Relaxed structures from a DFT study of a free-standing (110) film of 6 cation layers cut from monoclinic (P21/c) HfO2; bare

They can include metastable forms, forms that only their symmetry keeps from distorting, and reference structures, such as a clean host or a free molecule. Many lattices were held, and may come from another functional. Learned potentials proposed many of the starting structures, and made any amorphous part.

A film (12 Hf and 24 O atoms), relaxed in r2SCAN+rVV10:
36
Lattice="5.2489 0 0 -0.8223 7.2154 0 0 0 23.3" pbc="T T F"
O 3.263 2.098 6.992
O 0.512 1.993 7.051
O 2.115 6.374 7.118
Hf 4.592 3.672 7.375
O -0.555 5.744 7.353
Hf 4.476 0.371 7.503
O 1.013 3.995 8.465
Hf 1.954 2.18 8.608
Hf 1.104 6.019 8.758
O 3.619 3.519 9.028
O 0.673 0.479 9.091
O 3.313 0.55 9.204
O 2.314 5.567 10.51
O -0.321 5.488 10.582
O 1.933 2.631 10.678
Hf 4.552 0.025 10.864
Hf 3.647 3.854 11.062
O 4.554 2.046 11.254
O 1.01 0.298 12.046
Hf 1.095 5.706 12.238
Hf 1.013 2.319 12.436
O 2.809 6.929 12.622
O -0.186 4.071 12.718
O 2.428 3.992 12.79
O 2.251 1.794 14.096
O 4.891 1.865 14.209
O 1.122 6.041 14.272
Hf 3.638 3.54 14.542
Hf 3.61 0.163 14.692
O 3.728 5.564 14.835
Hf 1.088 1.972 15.797
O 0.048 3.815 15.947
Hf 0.149 5.887 15.925
O 5.052 0.351 16.249
O 2.627 3.185 16.182
O 2.301 0.245 16.308
